Relaxed structures from a DFT study of interstitial C at the coincidence interface of B20 CoSi(001) with N-terminated TiN(111)

They can include metastable forms and reference structures, such as a clean host or a free molecule. Learned potentials proposed many of the starting structures, and made any amorphous part.

A slab (CCo72N60Si72Ti45, net moment 2.1 μB), relaxed in r2SCAN with the first 54 atoms held:
250
Lattice="8.7644 0 0 -4.3822 13.1466 0 0 0 33.54" pbc="T T F"
Ti 0.09 1.75 12.358
Ti 4.493 4.379 12.439
Ti 5.977 6.956 12.363
Ti 0.124 12.297 12.391
Ti 3.074 1.722 12.526
Ti 6.015 1.684 12.485
Ti -1.369 4.309 12.524
Ti 1.597 4.384 12.499
Ti 3.064 6.923 12.493
Ti 0.034 7.047 12.517
Ti 1.582 9.596 12.526
Ti 4.477 9.56 12.533
Ti -2.784 12.291 12.535
Ti -1.312 9.662 12.608
Ti 3.059 12.15 12.653
N 1.532 2.603 13.435
N 5.948 5.239 13.408
N 1.576 13.132 13.424
N 3.077 0.031 13.474
N 4.574 2.638 13.506
N 7.462 2.602 13.509
N 3.011 5.203 13.504
N 0.084 5.272 13.478
N 4.559 7.703 13.53
N 0.142 0.105 13.58
N -1.406 7.953 13.558
N 3.033 10.432 13.644
N 0.186 10.664 13.57
N 1.567 7.877 13.677
N -2.846 10.471 13.704
Co 2.188 0.262 15.104
Si 5.294 2.733 15.118
Si 1.304 2.799 15.143
Si 5.327 7.133 15.095
Co -2.133 9.058 15.113
Co 2.132 9.245 15.105
Si 0.887 11.247 15.142
Co 6.234 0.248 15.21
Si -0.209 4.94 15.222
Co 2.172 4.979 15.244
Co 6.237 5.01 15.233
Si 1.281 7.085 15.272
Si -3.098 11.272 15.275
Si 8.546 0.301 15.36
Co 7.627 2.656 15.5
Co 3.392 11.308 16.004
Si 4.17 0.264 16.083
Si 4.188 4.735 16.123
Si -0.113 9.065 16.114
Si 4.215 9.076 16.132
Co -0.956 6.961 16.166
Co 3.294 2.582 16.253
Co 3.347 6.999 16.317
Co -1.056 11.274 16.318
C 1.585 4.452 6.206
N 1.584 3.064 6.357
N 0.395 5.13 6.419
N 2.771 5.131 6.42
N 5.966 0.016 6.509
N 0.155 0.053 6.495
N 3.01 0.056 6.493
N 5.962 5.303 6.474
N -1.326 7.88 6.51
N 4.485 7.879 6.514
N -2.801 10.524 6.54
N 3.055 10.55 6.537
N 0.109 10.555 6.529
N 7.443 2.649 6.552
N 4.489 2.651 6.553
N 1.581 7.931 6.577
Ti 1.583 1.01 7.163
Ti 4.516 0.907 7.304
Ti 7.418 0.907 7.305
Ti 5.964 3.572 7.282
Ti -1.336 6.195 7.271
Ti 4.489 6.188 7.262
Ti -2.805 8.791 7.307
Ti 0.103 8.868 7.327
Ti 3.06 8.868 7.342
Ti -1.358 11.462 7.303
Ti 1.583 11.453 7.316
Ti 4.521 11.462 7.316
Ti 1.577 6.387 7.543
Ti -0.006 3.471 7.569
Ti 3.17 3.464 7.576
N 5.969 6.994 8.72
N 5.963 1.73 8.808
N 0.14 1.757 8.766
N 3.022 1.757 8.757
N -1.348 4.396 8.758
N 4.508 4.402 8.763
N 0.106 6.997 8.799
N 3.048 6.995 8.797
N -1.335 9.629 8.819
N 1.579 9.642 8.844
N 4.502 9.627 8.82
N -2.803 12.255 8.807
N 0.119 12.266 8.802
N 3.053 12.267 8.802
N 1.581 4.362 8.906
Ti 3.028 0.029 9.921
Ti 5.96 5.252 9.918
Ti -1.327 7.901 9.942
Ti 0.123 0 9.955
Ti 1.581 2.63 9.993
Ti 4.521 2.606 9.987
Ti 7.392 2.625 9.96
Ti 0.126 5.254 10.035
Ti 3.026 5.255 10
Ti 1.583 7.914 10.038
Ti 4.479 7.88 9.966
Ti -2.804 10.5 10.012
Ti 0.121 10.525 9.976
Ti 3.055 10.501 10.019
Ti 1.609 13.139 9.955
N 1.594 0.855 11.188
N 4.505 0.882 11.174
N 7.428 0.851 11.159
N 0.097 3.505 11.166
N 3.044 3.486 11.192
N 5.97 3.489 11.167
N 1.558 6.139 11.221
N 4.491 6.117 11.168
N -1.331 6.152 11.162
N -2.798 8.784 11.207
N 0.1 8.791 11.245
N -1.355 11.389 11.205
N 1.609 11.382 11.203
N 3.045 8.74 11.258
N 4.504 11.37 11.258
Co 1.007 1.595 17.077
Co 5.559 1.697 17.278
Si 6.506 3.893 17.303
Si 1.96 3.914 17.407
Co 1.144 6.014 17.409
Si -2.33 8.254 17.446
Co -3.236 10.381 17.394
Co 1.186 10.422 17.413
Si 2.046 12.641 17.382
Si -2.401 12.692 17.405
Co 5.55 6.049 17.46
Si 2.024 8.309 17.49
Si 7.749 1.696 18.061
Si -0.957 6.026 18.233
Si 3.408 1.667 18.255
Co 4.329 3.821 18.327
Si 3.412 6.059 18.332
Si -0.955 10.438 18.341
Si 3.385 10.484 18.255
Co -0.092 12.608 18.332
Co 4.275 12.584 18.309
Co -0.115 3.782 18.351
Co -0.088 8.191 18.353
Co 4.299 8.22 18.369
Co 6.48 0.381 19.542
Co 2.059 0.377 19.566
Si 1.199 2.481 19.608
Si 5.617 2.483 19.592
Co 2.075 4.725 19.585
Co 6.479 4.724 19.556
Co -2.299 9.124 19.611
Co 2.081 9.141 19.623
Si -3.173 11.277 19.648
Si 1.219 11.288 19.648
Si 1.216 6.874 19.665
Si 5.61 6.881 19.668
Si 8.596 0.329 20.431
Si 4.223 0.323 20.451
Co 3.343 2.546 20.479
Co 7.721 2.56 20.488
Si -0.153 4.688 20.462
Si 4.228 4.682 20.465
Co -1.026 6.92 20.52
Co 3.353 6.929 20.529
Si -0.158 9.072 20.488
Si 4.22 9.088 20.484
Co -1.028 11.326 20.523
Co 3.353 11.329 20.51
Co 1.157 1.635 21.777
Co 5.55 1.634 21.765
Si 2.032 3.865 21.833
Si 6.42 3.866 21.84
Co 1.162 6.01 21.799
Co 5.546 6.003 21.79
Si -2.345 8.256 21.849
Co -3.222 10.404 21.794
Co 1.159 10.408 21.793
Si -2.354 12.646 21.832
Si 2.038 12.651 21.827
Si 2.035 8.258 21.851
Si 3.406 1.684 22.636
Si 7.787 1.683 22.639
Co -0.108 3.823 22.706
Co 4.274 3.822 22.7
Si -0.975 6.061 22.656
Si 3.408 6.061 22.658
Co -0.107 8.21 22.715
Co 4.275 8.21 22.713
Si -0.979 10.453 22.659
Si 3.404 10.455 22.654
Co -0.106 12.598 22.698
Co 4.274 12.599 22.699
Co 2.094 0.376 23.975
Co 6.476 0.375 23.977
Si 1.203 2.51 24.048
Si 5.585 2.508 24.045
Co 2.094 4.75 23.981
Co 6.475 4.752 23.982
Co -2.288 9.138 23.988
Co 2.093 9.141 23.986
Si 1.205 6.892 24.057
Si 5.587 6.892 24.055
Si -3.18 11.28 24.052
Si 1.203 11.282 24.053
Si 4.219 0.31 24.861
Si 8.6 0.31 24.862
Co 3.338 2.535 24.869
Co 7.719 2.536 24.871
Si -0.162 4.689 24.866
Si 4.221 4.688 24.865
Co -1.044 6.917 24.879
Co 3.339 6.917 24.878
Si -0.163 9.074 24.871
Si 4.219 9.074 24.869
Co -1.045 11.304 24.876
Co 3.338 11.303 24.875
Co 1.198 1.604 26.149
Co 5.58 1.605 26.149
Co 1.198 5.984 26.155
Co 5.58 5.985 26.155
Co -3.185 10.371 26.155
Co 1.197 10.371 26.154
Si 2.07 3.838 26.415
Si 6.452 3.838 26.416
Si -2.314 8.223 26.417
Si 2.068 8.223 26.418
Si -2.314 12.606 26.417
Si 2.069 12.607 26.415
Si 3.438 1.607 27.034
Si 7.82 1.607 27.034
Co -0.124 3.778 26.99
Co 4.258 3.778 26.989
Si -0.944 5.986 27.04
Si 3.438 5.986 27.039
Co -0.126 8.162 26.994
Co 4.256 8.162 26.993
Si -0.945 10.373 27.039
Si 3.437 10.372 27.038
Co -0.125 12.547 26.989
Co 4.256 12.546 26.989

A slab (Co72N60Si72Ti45, net moment 2 μB), relaxed in r2SCAN with the first 54 atoms held:
249
Lattice="8.7644 0 0 -4.3822 13.1466 0 0 0 33.54" pbc="T T F"
Ti 0.09 1.75 12.358
Ti 4.493 4.379 12.439
Ti 5.977 6.956 12.363
Ti 0.124 12.297 12.391
Ti 3.074 1.722 12.526
Ti 6.015 1.684 12.485
Ti -1.369 4.309 12.524
Ti 1.597 4.384 12.499
Ti 3.064 6.923 12.493
Ti 0.034 7.047 12.517
Ti 1.582 9.596 12.526
Ti 4.477 9.56 12.533
Ti -2.784 12.291 12.535
Ti -1.312 9.662 12.608
Ti 3.059 12.15 12.653
N 1.532 2.603 13.435
N 5.948 5.239 13.408
N 1.576 13.132 13.424
N 3.077 0.031 13.474
N 4.574 2.638 13.506
N 7.462 2.602 13.509
N 3.011 5.203 13.504
N 0.084 5.272 13.478
N 4.559 7.703 13.53
N 0.142 0.105 13.58
N -1.406 7.953 13.558
N 3.033 10.432 13.644
N 0.186 10.664 13.57
N 1.567 7.877 13.677
N -2.846 10.471 13.704
Co 2.188 0.262 15.104
Si 5.294 2.733 15.118
Si 1.304 2.799 15.143
Si 5.327 7.133 15.095
Co -2.133 9.058 15.113
Co 2.132 9.245 15.105
Si 0.887 11.247 15.142
Co 6.234 0.248 15.21
Si -0.209 4.94 15.222
Co 2.172 4.979 15.244
Co 6.237 5.01 15.233
Si 1.281 7.085 15.272
Si -3.098 11.272 15.275
Si 8.546 0.301 15.36
Co 7.627 2.656 15.5
Co 3.392 11.308 16.004
Si 4.17 0.264 16.083
Si 4.188 4.735 16.123
Si -0.113 9.065 16.114
Si 4.215 9.076 16.132
Co -0.956 6.961 16.166
Co 3.294 2.582 16.253
Co 3.347 6.999 16.317
Co -1.056 11.274 16.318
N 0.122 0.021 6.531
N 3.042 0.026 6.529
N 5.964 0.025 6.524
N 1.582 2.661 6.505
N 4.502 2.661 6.503
N 7.426 2.661 6.5
N 0.123 5.304 6.514
N 3.039 5.303 6.512
N 5.963 5.306 6.503
N -1.339 7.934 6.531
N 1.583 7.93 6.54
N 4.499 7.934 6.536
N -2.802 10.549 6.549
N 0.122 10.549 6.544
N 3.043 10.546 6.552
Ti 1.579 0.946 7.275
Ti 4.505 0.943 7.272
Ti 7.427 0.946 7.271
Ti 0.122 3.581 7.26
Ti 3.042 3.582 7.263
Ti 5.963 3.582 7.252
Ti -1.34 6.212 7.279
Ti 1.58 6.21 7.294
Ti 4.503 6.208 7.279
Ti -2.804 8.829 7.312
Ti 0.122 8.829 7.309
Ti 3.042 8.831 7.323
Ti -1.34 11.455 7.306
Ti 1.583 11.458 7.309
Ti 4.502 11.454 7.323
N 0.121 1.744 8.816
N 3.042 1.745 8.82
N 5.964 1.741 8.814
N -1.342 4.372 8.8
N 1.583 4.37 8.813
N 4.5 4.38 8.802
N 0.119 7.014 8.837
N 3.034 7.011 8.837
N 5.969 7.016 8.82
N 0.123 12.251 8.841
N 3.046 12.251 8.844
N -1.337 9.64 8.859
N 1.577 9.632 8.869
N 4.504 9.639 8.858
N -2.802 12.255 8.854
Ti 3.028 -0.001 9.935
Ti 1.578 2.637 9.912
Ti 4.504 2.636 9.935
Ti 7.42 2.666 9.882
Ti 3.038 5.276 9.928
Ti 5.96 5.293 9.919
Ti 1.61 13.14 9.945
Ti 0.119 5.291 9.973
Ti -1.337 7.916 9.954
Ti 1.584 7.895 10.008
Ti 4.485 7.901 9.986
Ti -2.807 10.495 10.02
Ti 0.127 10.52 9.97
Ti 3.053 10.496 10.022
Ti -4.267 13.12 9.984
N 0.106 3.502 11.142
N 5.969 3.494 11.139
N 1.592 0.863 11.187
N 4.505 0.898 11.166
N 7.428 0.865 11.156
N 3.038 3.496 11.169
N -1.326 6.144 11.161
N 1.559 6.131 11.203
N 4.488 6.108 11.163
N -2.799 8.778 11.224
N 0.11 8.78 11.246
N -1.351 11.396 11.216
N 1.608 11.383 11.21
N 3.036 8.729 11.258
N 4.5 11.371 11.272
Co 1.008 1.594 17.076
Co 5.558 1.698 17.279
Si 6.506 3.892 17.303
Si 1.96 3.914 17.409
Co 1.144 6.014 17.409
Si -2.33 8.253 17.446
Co -3.235 10.38 17.394
Co 1.186 10.422 17.412
Si 2.046 12.642 17.381
Si -2.401 12.691 17.405
Co 5.551 6.049 17.46
Si 2.024 8.308 17.489
Si 7.748 1.696 18.059
Si -0.957 6.026 18.232
Si 3.408 1.666 18.256
Co 4.329 3.821 18.327
Si 3.412 6.058 18.331
Si -0.955 10.438 18.341
Si 3.385 10.484 18.254
Co -0.092 12.607 18.332
Co 4.275 12.584 18.307
Co -0.115 3.781 18.351
Co -0.087 8.19 18.352
Co 4.299 8.22 18.368
Co 6.48 0.381 19.541
Co 2.06 0.376 19.566
Si 1.199 2.48 19.608
Si 5.617 2.483 19.591
Co 2.075 4.724 19.586
Co 6.479 4.723 19.555
Co -2.299 9.124 19.611
Co 2.081 9.14 19.622
Si -3.173 11.277 19.647
Si 1.22 11.287 19.648
Si 1.216 6.873 19.664
Si 5.61 6.88 19.668
Si 8.596 0.329 20.43
Si 4.223 0.322 20.45
Co 3.343 2.545 20.479
Co 7.721 2.56 20.487
Si -0.153 4.687 20.462
Si 4.228 4.681 20.465
Co -1.026 6.92 20.52
Co 3.354 6.928 20.529
Si -0.157 9.071 20.487
Si 4.22 9.087 20.483
Co -1.028 11.325 20.523
Co 3.353 11.328 20.509
Co 1.157 1.633 21.776
Co 5.55 1.633 21.764
Si 2.032 3.864 21.833
Si 6.42 3.865 21.84
Co 1.162 6.009 21.799
Co 5.546 6.002 21.789
Si -2.345 8.255 21.848
Co -3.222 10.403 21.793
Co 1.159 10.407 21.793
Si -2.354 12.646 21.832
Si 2.038 12.65 21.826
Si 2.035 8.258 21.85
Si 3.406 1.683 22.636
Si 7.787 1.682 22.639
Co -0.108 3.822 22.705
Co 4.274 3.821 22.699
Si -0.975 6.06 22.656
Si 3.408 6.06 22.657
Co -0.107 8.209 22.715
Co 4.275 8.21 22.713
Si -0.979 10.452 22.658
Si 3.404 10.454 22.653
Co -0.106 12.597 22.698
Co 4.274 12.598 22.698
Co 2.094 0.375 23.975
Co 6.476 0.374 23.977
Si 1.203 2.509 24.048
Si 5.585 2.507 24.044
Co 2.094 4.749 23.981
Co 6.476 4.751 23.982
Co -2.288 9.137 23.987
Co 2.093 9.14 23.985
Si 1.205 6.891 24.056
Si 5.587 6.891 24.055
Si -3.18 11.279 24.052
Si 1.203 11.281 24.052
Si 4.219 0.309 24.861
Si 8.6 0.309 24.861
Co 3.338 2.534 24.869
Co 7.719 2.535 24.871
Si -0.162 4.688 24.866
Si 4.221 4.687 24.865
Co -1.044 6.916 24.879
Co 3.339 6.916 24.878
Si -0.163 9.073 24.871
Si 4.219 9.073 24.869
Co -1.044 11.303 24.875
Co 3.338 11.302 24.875
Co 1.198 1.603 26.149
Co 5.58 1.604 26.149
Co 1.198 5.984 26.155
Co 5.58 5.984 26.155
Co -3.185 10.37 26.154
Co 1.197 10.37 26.154
Si 2.07 3.837 26.415
Si 6.452 3.837 26.415
Si -2.314 8.222 26.417
Si 2.068 8.222 26.418
Si -2.314 12.605 26.416
Si 2.069 12.606 26.414
Si 3.438 1.606 27.033
Si 7.82 1.606 27.034
Co -0.124 3.777 26.99
Co 4.258 3.777 26.989
Si -0.944 5.985 27.039
Si 3.438 5.985 27.038
Co -0.126 8.161 26.994
Co 4.256 8.161 26.993
Si -0.945 10.372 27.039
Si 3.437 10.371 27.038
Co -0.125 12.546 26.988
Co 4.257 12.546 26.989
